Relaxed structures from a DFT study of an adlayer of CO on Al-terminated θ-CuAl2(001)

They can include metastable forms and reference structures, such as a clean host or a free molecule. Learned potentials proposed many of the starting structures, and made any amorphous part.

A slab (Al64C24Cu24O24), relaxed in rev-vdW-DF2 with the first 48 atoms held:
136
Lattice="12.0884 0 0 0 12.0884 0 0 0 25" pbc="T T F"
Al 3.979 0.957 6
Al 10.023 0.957 6
Al 0.957 2.065 6
Al 7.001 2.065 6
Al 5.088 3.979 6
Al 11.132 3.979 6
Al 2.065 5.088 6
Al 8.11 5.088 6
Al 3.979 7.001 6
Al 10.023 7.001 6
Al 0.957 8.11 6
Al 7.001 8.11 6
Al 5.088 10.023 6
Al 11.132 10.023 6
Al 2.065 11.132 6
Al 8.11 11.132 6
Cu 0 0 7.218
Cu 6.044 0 7.218
Cu 3.022 3.022 7.218
Cu 9.066 3.022 7.218
Cu 0 6.044 7.218
Cu 6.044 6.044 7.218
Cu 3.022 9.066 7.218
Cu 9.066 9.066 7.218
Al 2.065 0.957 8.435
Al 8.11 0.957 8.435
Al 5.088 2.065 8.435
Al 11.132 2.065 8.435
Al 0.957 3.979 8.435
Al 7.001 3.979 8.435
Al 3.979 5.088 8.435
Al 10.023 5.088 8.435
Al 2.065 7.001 8.435
Al 8.11 7.001 8.435
Al 5.088 8.11 8.435
Al 11.132 8.11 8.435
Al 0.957 10.023 8.435
Al 7.001 10.023 8.435
Al 3.979 11.132 8.435
Al 10.023 11.132 8.435
Cu 0 0 9.653
Cu 6.044 0 9.653
Cu 3.022 3.022 9.653
Cu 9.066 3.022 9.653
Cu 0 6.044 9.653
Cu 6.044 6.044 9.653
Cu 3.022 9.066 9.653
Cu 9.066 9.066 9.653
Al 5.08 3.995 10.748
Al 11.123 3.996 10.749
Al 5.079 10.04 10.749
Al 11.124 10.04 10.748
Al 3.933 0.881 10.761
Al 9.977 0.881 10.761
Al 0.973 2.108 10.817
Al 7.018 2.108 10.817
Al 3.933 6.925 10.761
Al 9.977 6.925 10.761
Al 0.973 8.152 10.817
Al 7.017 8.152 10.817
Al 1.977 4.946 10.899
Al 8.021 4.947 10.899
Al 1.977 10.991 10.898
Al 8.021 10.991 10.899
Cu 0.001 0.14 12.139
Cu 6.045 0.141 12.139
Cu 0.001 6.185 12.139
Cu 6.045 6.185 12.139
Cu 3.064 2.828 12.239
Cu 9.109 2.829 12.24
Cu 3.064 8.873 12.24
Cu 9.108 8.872 12.239
C 4.293 1.069 12.791
C 10.337 1.069 12.79
C 1.297 1.819 12.828
C 7.342 1.82 12.829
C 4.292 7.113 12.79
C 10.337 7.113 12.79
C 1.298 7.864 12.83
C 7.341 7.863 12.828
Al 4.495 4.689 13.309
Al 10.542 4.689 13.312
Al 4.498 10.733 13.312
Al 10.54 10.733 13.309
O 3.493 0.1 13.613
O 9.536 0.1 13.612
O 3.492 6.144 13.612
O 9.537 6.144 13.613
O 0.459 2.678 13.718
O 6.503 2.679 13.719
O 0.458 8.723 13.719
O 6.503 8.722 13.719
Al 1.72 0.184 13.918
Al 7.762 0.184 13.918
Al 1.718 6.229 13.918
Al 7.763 6.229 13.918
Al 4.817 2.274 14.265
Al 10.861 2.273 14.265
Al 4.817 8.317 14.265
Al 10.861 8.318 14.265
Al 1.75 3.674 14.482
Al 7.796 3.674 14.481
Al 1.752 9.719 14.481
Al 7.794 9.719 14.482
C 3.426 3.084 15.674
C 9.469 3.078 15.675
C 3.425 9.123 15.675
C 9.471 9.128 15.674
C 5.199 0.941 15.848
C 11.244 0.937 15.847
C 5.199 6.981 15.847
C 11.243 6.984 15.848
C 1.849 0.775 15.899
C 7.891 0.768 15.899
C 1.846 6.812 15.899
C 7.893 6.82 15.899
C 0.572 3.867 16.214
C 6.62 3.869 16.215
C 0.576 9.913 16.215
C 6.617 9.911 16.214
O 3.543 3.383 16.827
O 9.585 3.374 16.83
O 3.541 9.419 16.83
O 9.588 9.428 16.827
O 4.978 0.63 16.936
O 11.022 0.627 16.934
O 4.977 6.671 16.934
O 11.021 6.674 16.935
O 1.977 0.669 17.039
O 8.019 0.662 17.04
O 1.974 6.707 17.04
O 8.02 6.714 17.04
O 0.31 4.122 17.299
O 6.36 4.127 17.299
O 0.316 10.171 17.299
O 6.355 10.166 17.299

A slab (Al64C24Cu24O24), relaxed in rev-vdW-DF2 with the first 48 atoms held:
136
Lattice="12.0884 0 0 0 12.0884 0 0 0 25" pbc="T T F"
Al 3.979 0.957 6
Al 10.023 0.957 6
Al 0.957 2.065 6
Al 7.001 2.065 6
Al 5.088 3.979 6
Al 11.132 3.979 6
Al 2.065 5.088 6
Al 8.11 5.088 6
Al 3.979 7.001 6
Al 10.023 7.001 6
Al 0.957 8.11 6
Al 7.001 8.11 6
Al 5.088 10.023 6
Al 11.132 10.023 6
Al 2.065 11.132 6
Al 8.11 11.132 6
Cu 0 0 7.218
Cu 6.044 0 7.218
Cu 3.022 3.022 7.218
Cu 9.066 3.022 7.218
Cu 0 6.044 7.218
Cu 6.044 6.044 7.218
Cu 3.022 9.066 7.218
Cu 9.066 9.066 7.218
Al 2.065 0.957 8.435
Al 8.11 0.957 8.435
Al 5.088 2.065 8.435
Al 11.132 2.065 8.435
Al 0.957 3.979 8.435
Al 7.001 3.979 8.435
Al 3.979 5.088 8.435
Al 10.023 5.088 8.435
Al 2.065 7.001 8.435
Al 8.11 7.001 8.435
Al 5.088 8.11 8.435
Al 11.132 8.11 8.435
Al 0.957 10.023 8.435
Al 7.001 10.023 8.435
Al 3.979 11.132 8.435
Al 10.023 11.132 8.435
Cu 0 0 9.653
Cu 6.044 0 9.653
Cu 3.022 3.022 9.653
Cu 9.066 3.022 9.653
Cu 0 6.044 9.653
Cu 6.044 6.044 9.653
Cu 3.022 9.066 9.653
Cu 9.066 9.066 9.653
Al 6.981 2.083 10.72
Al 0.924 2.158 10.712
Al 5.091 4.003 10.724
Al 5.103 9.974 10.741
Al 3.973 0.857 10.793
Al 9.978 0.943 10.801
Al 11.107 4.045 10.751
Al 2.008 5.065 10.85
Al 9.964 6.975 10.839
Al 7.081 8.05 10.777
Al 0.867 8.156 10.774
Al 11.117 10.118 10.78
Al 8.048 5.026 10.89
Al 4.033 7.004 10.904
Al 1.979 10.998 10.913
Al 8.065 11.092 10.872
Cu 0.006 0.284 12.15
Cu 2.999 2.792 12.155
Cu 9.001 2.931 12.173
Cu 5.983 6.116 12.185
Cu 11.987 6.221 12.25
Cu 2.872 8.711 12.17
Cu 9.173 9.076 12.163
Cu 6.07 0.173 12.297
C 1.219 1.946 12.716
C 7.244 1.962 12.726
C 5.445 10.405 12.687
C 4.278 1.168 12.826
C 10.323 1.33 12.798
C 1.099 7.903 12.791
Al 3.804 4.918 12.922
C 10.25 7.277 12.916
Al 9.964 4.997 13.037
C 4.356 7.422 13.032
Al 10.413 11.042 13.24
Al 7.733 7.306 13.361
Al 3.583 10.629 13.383
O 0.452 2.886 13.543
O 6.439 2.859 13.524
O 6.195 9.519 13.54
O 3.454 0.307 13.67
O 0.389 8.832 13.711
O 9.565 0.443 13.761
Al 7.024 4.524 13.847
O 9.252 6.444 13.8
O 3.551 6.422 13.865
Al 7.803 0.542 13.978
Al 1.712 0.566 13.999
Al 4.714 2.677 14.02
Al 7.869 10.024 13.959
Al 10.818 2.75 14.054
Al 1.794 6.632 14.069
Al 10.76 8.627 14.236
Al 1.214 4.24 14.376
Al 5.155 8.374 14.571
Al 1.153 10.21 14.558
C 11.32 4.635 15.061
C 5.405 4.494 15.206
C 6.844 7.477 15.321
C 11.295 10.598 15.26
C 4.498 10.191 15.393
C 8.199 3.923 15.542
C 7.56 1.224 15.898
C 4.087 2.049 15.889
O 10.898 5.389 15.896
C 1.556 0.939 15.978
C 10.983 2.137 15.999
C 7.916 9.896 15.956
C 1.483 6.972 16.074
O 10.81 11.302 16.117
C 1.755 3.618 16.212
O 4.933 5.012 16.157
C 10.798 8.067 16.174
O 4.61 11.028 16.211
O 7.292 6.982 16.31
C 4.233 7.806 16.346
C 1.628 9.586 16.426
O 8.479 4.226 16.62
O 7.438 1.171 17.039
O 4.311 1.942 17.018
O 1.503 0.717 17.115
O 10.765 2.139 17.128
O 8.082 10.064 17.083
O 1.385 6.656 17.181
O 1.898 3.747 17.349
O 10.549 8.072 17.295
O 4.314 7.669 17.485
O 1.729 9.729 17.566

A slab (Al64C24Cu24O24), relaxed in rev-vdW-DF2 with the first 48 atoms held:
136
Lattice="12.0884 0 0 0 12.0884 0 0 0 25" pbc="T T F"
Al 3.979 0.957 6
Al 10.023 0.957 6
Al 0.957 2.065 6
Al 7.001 2.065 6
Al 5.088 3.979 6
Al 11.132 3.979 6
Al 2.065 5.088 6
Al 8.11 5.088 6
Al 3.979 7.001 6
Al 10.023 7.001 6
Al 0.957 8.11 6
Al 7.001 8.11 6
Al 5.088 10.023 6
Al 11.132 10.023 6
Al 2.065 11.132 6
Al 8.11 11.132 6
Cu 0 0 7.218
Cu 6.044 0 7.218
Cu 3.022 3.022 7.218
Cu 9.066 3.022 7.218
Cu 0 6.044 7.218
Cu 6.044 6.044 7.218
Cu 3.022 9.066 7.218
Cu 9.066 9.066 7.218
Al 2.065 0.957 8.435
Al 8.11 0.957 8.435
Al 5.088 2.065 8.435
Al 11.132 2.065 8.435
Al 0.957 3.979 8.435
Al 7.001 3.979 8.435
Al 3.979 5.088 8.435
Al 10.023 5.088 8.435
Al 2.065 7.001 8.435
Al 8.11 7.001 8.435
Al 5.088 8.11 8.435
Al 11.132 8.11 8.435
Al 0.957 10.023 8.435
Al 7.001 10.023 8.435
Al 3.979 11.132 8.435
Al 10.023 11.132 8.435
Cu 0 0 9.653
Cu 6.044 0 9.653
Cu 3.022 3.022 9.653
Cu 9.066 3.022 9.653
Cu 0 6.044 9.653
Cu 6.044 6.044 9.653
Cu 3.022 9.066 9.653
Cu 9.066 9.066 9.653
Al 5.085 3.994 10.723
Al 11.129 3.995 10.723
Al 5.085 10.039 10.723
Al 11.129 10.039 10.724
Al 3.977 0.919 10.781
Al 10.022 0.919 10.782
Al 0.968 2.083 10.809
Al 7.012 2.083 10.809
Al 3.977 6.963 10.782
Al 10.021 6.963 10.782
Al 0.967 8.128 10.808
Al 7.012 8.127 10.808
Al 1.98 4.992 10.899
Al 8.025 4.992 10.9
Al 1.981 11.036 10.899
Al 8.025 11.036 10.899
Cu 3.009 2.845 12.183
Cu 9.053 2.844 12.183
Cu 3.009 8.889 12.182
Cu 9.053 8.889 12.182
Cu 6.038 0.189 12.283
Cu 12.082 0.188 12.284
Cu 6.038 6.233 12.283
Cu 12.082 6.233 12.283
C 4.212 1.173 12.829
C 10.257 1.172 12.829
C 4.213 7.217 12.829
C 10.257 7.218 12.829
C 1.205 2.079 12.86
C 7.249 2.079 12.86
C 1.205 8.125 12.859
C 7.249 8.125 12.859
Al 4.064 4.752 13.098
Al 10.108 4.752 13.098
Al 4.065 10.796 13.099
Al 10.109 10.796 13.1
O 3.275 0.224 13.503
O 9.319 0.224 13.504
O 0.292 2.994 13.529
O 6.336 2.994 13.528
O 3.275 6.269 13.504
O 9.32 6.269 13.504
O 0.292 9.039 13.53
O 6.337 9.039 13.53
Al 1.795 0.863 14.294
Al 7.839 0.862 14.295
Al 0.502 4.629 14.267
Al 6.546 4.629 14.267
Al 1.794 6.907 14.293
Al 7.838 6.907 14.294
Al 0.502 10.673 14.269
Al 6.546 10.673 14.269
Al 4.867 2.222 14.371
Al 10.911 2.222 14.371
Al 4.866 8.267 14.371
Al 10.911 8.267 14.371
C 4.619 4.151 15.125
C 10.663 4.151 15.125
C 4.619 10.196 15.125
C 10.664 10.196 15.127
C 0.126 1.19 15.754
C 6.17 1.19 15.754
C 3.149 1.681 15.805
C 9.192 1.681 15.805
C 0.124 7.233 15.753
C 6.168 7.232 15.752
C 3.146 7.726 15.804
C 9.19 7.727 15.804
O 3.941 4.708 15.981
O 9.986 4.708 15.981
O 3.941 10.753 15.981
O 9.987 10.753 15.983
C 1.199 4.159 16.167
C 7.244 4.159 16.167
C 1.202 10.206 16.169
C 7.243 10.203 16.17
O 0.068 0.99 16.909
O 6.111 0.989 16.909
O 0.066 7.031 16.908
O 6.109 7.029 16.908
O 3.148 1.772 16.964
O 9.192 1.772 16.964
O 3.146 7.817 16.963
O 9.19 7.817 16.964
O 1.208 4.336 17.298
O 7.252 4.335 17.298
O 1.21 10.383 17.3
O 7.251 10.379 17.301

A slab (Al64C25Cu24O25), relaxed in rev-vdW-DF2 with the first 48 atoms held:
138
Lattice="12.0884 0 0 0 12.0884 0 0 0 25" pbc="T T F"
Al 3.979 0.957 6
Al 10.023 0.957 6
Al 0.957 2.065 6
Al 7.001 2.065 6
Al 5.088 3.979 6
Al 11.132 3.979 6
Al 2.065 5.088 6
Al 8.11 5.088 6
Al 3.979 7.001 6
Al 10.023 7.001 6
Al 0.957 8.11 6
Al 7.001 8.11 6
Al 5.088 10.023 6
Al 11.132 10.023 6
Al 2.065 11.132 6
Al 8.11 11.132 6
Cu 0 0 7.218
Cu 6.044 0 7.218
Cu 3.022 3.022 7.218
Cu 9.066 3.022 7.218
Cu 0 6.044 7.218
Cu 6.044 6.044 7.218
Cu 3.022 9.066 7.218
Cu 9.066 9.066 7.218
Al 2.065 0.957 8.435
Al 8.11 0.957 8.435
Al 5.088 2.065 8.435
Al 11.132 2.065 8.435
Al 0.957 3.979 8.435
Al 7.001 3.979 8.435
Al 3.979 5.088 8.435
Al 10.023 5.088 8.435
Al 2.065 7.001 8.435
Al 8.11 7.001 8.435
Al 5.088 8.11 8.435
Al 11.132 8.11 8.435
Al 0.957 10.023 8.435
Al 7.001 10.023 8.435
Al 3.979 11.132 8.435
Al 10.023 11.132 8.435
Cu 0 0 9.653
Cu 6.044 0 9.653
Cu 3.022 3.022 9.653
Cu 9.066 3.022 9.653
Cu 0 6.044 9.653
Cu 6.044 6.044 9.653
Cu 3.022 9.066 9.653
Cu 9.066 9.066 9.653
Al 11.136 3.96 10.748
Al 3.953 7.005 10.72
Al 9.928 0.881 10.841
Al 1.03 2.024 10.843
Al 7.019 2.052 10.817
Al 5.021 4.031 10.789
Al 8.128 5.061 10.792
Al 0.976 8.125 10.786
Al 7.09 8.174 10.822
Al 11.136 10.103 10.758
Al 2.055 11.149 10.779
Al 4.011 1.009 10.884
Al 2.018 5.001 10.853
Al 10.097 6.915 10.858
Al 4.785 10.258 10.956
Al 7.941 10.917 11.039
Cu 6.156 6.181 11.995
C 6.429 9.826 11.999
Cu 9.373 8.909 12.069
Cu 5.988 0.134 12.347
Cu 12.02 0.139 12.275
Cu 9.07 2.939 12.262
Cu 3.045 2.978 12.33
Cu 0.15 6.131 12.337
Cu 3.072 9.037 12.386
C 4.302 7.3 12.669
C 7.246 1.995 12.841
C 1.248 8.02 12.803
C 10.217 1.131 12.889
C 4.113 1.248 12.922
C 1.153 1.981 12.903
C 10.433 7.093 12.953
Al 10.246 4.885 13.211
O 6.418 9.242 13.326
Al 1.266 10.43 13.278
Al 10.266 10.748 13.302
O 0.145 2.956 13.382
Al 4.596 4.768 13.42
O 3.514 6.22 13.384
O 6.286 2.959 13.544
O 9.299 0.12 13.591
O 3.219 0.234 13.566
Al 1.351 4.291 13.578
Al 7.919 7.568 13.563
O 0.364 8.911 13.604
O 9.251 6.329 13.672
Al 7.601 4.176 13.808
C 6.363 5.664 13.911
Al 4.221 10.858 14.026
C 8.876 9.306 14.071
Al 2.062 6.905 14.203
Al 5.114 8.186 14.234
Al 7.815 0.841 14.362
Al 10.89 2.228 14.388
C 6.065 11.689 14.381
Al 1.842 1.029 14.511
Al 4.978 2.071 14.52
Al 11.149 8.048 14.537
O 6.524 6.92 14.622
O 10.216 9.609 14.755
Al 7.287 10.191 14.752
O 6.121 0.824 15.237
C 10.6 4.112 15.192
C 1.181 11.288 15.206
C 4.594 3.909 15.405
C 1.456 3.996 15.614
C 0.575 7.151 15.742
C 3.494 7.708 15.669
C 9.095 1.821 15.776
C 0.113 1.533 15.872
C 7.524 4.212 15.881
C 3.205 1.693 15.971
C 3.668 10.938 16.037
C 6.065 9.122 16.061
O 0.639 10.72 16.11
O 10.456 4.662 16.239
C 9.782 7.5 16.196
O 4.377 4.463 16.428
C 8.165 11.202 16.399
O 1.551 4.253 16.735
O 3.438 7.761 16.836
O 9.142 1.994 16.938
O 7.53 4.745 16.893
O 0.657 6.938 16.9
O 0.06 1.397 17.035
O 3.198 1.829 17.136
O 9.369 7.409 17.249
O 5.846 8.982 17.203
O 3.584 10.71 17.157
O 8.4 11.31 17.517
